Relaxed crystal structures

Sr4P3 (I-43d), relaxed in r2SCAN:
{"group": "I-43d", "cell": {"a": 9.26}, "sites": [["P", "12a", 0.375, 0, 0.25], ["Sr", "16c", 0.0689, 0.0689, 0.0689]]}

Sr4Rh3 (I-43d), relaxed in r2SCAN:
{"group": "I-43d", "cell": {"a": 9.098}, "sites": [["Rh", "12a", 0.375, 0, 0.25], ["Sr", "16c", 0.0666, 0.0666, 0.0666]]}

Pa4Sb3 (I-43d), relaxed in r2SCAN:
{"group": "I-43d", "cell": {"a": 9.257}, "sites": [["Sb", "12a", 0.375, 0, 0.25], ["Pa", "16c", 0.0766, 0.0766, 0.0766]]}

Lu4Bi3 (I-43d), relaxed in r2SCAN:
{"group": "I-43d", "cell": {"a": 9.191}, "sites": [["Bi", "12a", 0.375, 0, 0.25], ["Lu", "16c", 0.077, 0.077, 0.077]]}

Lu4Bi3 (I-43d), relaxed in PBEsol:
{"group": "I-43d", "cell": {"a": 9.075}, "sites": [["Bi", "12a", 0.375, 0, 0.25], ["Lu", "16c", 0.0756, 0.0756, 0.0756]]}

Th3Se4 (I-43d), relaxed in r2SCAN:
{"group": "I-43d", "cell": {"a": 8.871}, "sites": [["Th", "12a", 0.375, 0, 0.25], ["Se", "16c", 0.0768, 0.0768, 0.0768]]}

Pa3Sn4 (I-43d), relaxed in PBEsol:
{"group": "I-43d", "cell": {"a": 9.05}, "sites": [["Pa", "12a", 0.375, 0, 0.25], ["Sn", "16c", 0.0808, 0.0808, 0.0808]]}

La3As4 (I-43d), relaxed in PBEsol:
{"group": "I-43d", "cell": {"a": 8.927}, "sites": [["La", "12a", 0.375, 0, 0.25], ["As", "16c", 0.0818, 0.0818, 0.0818]]}
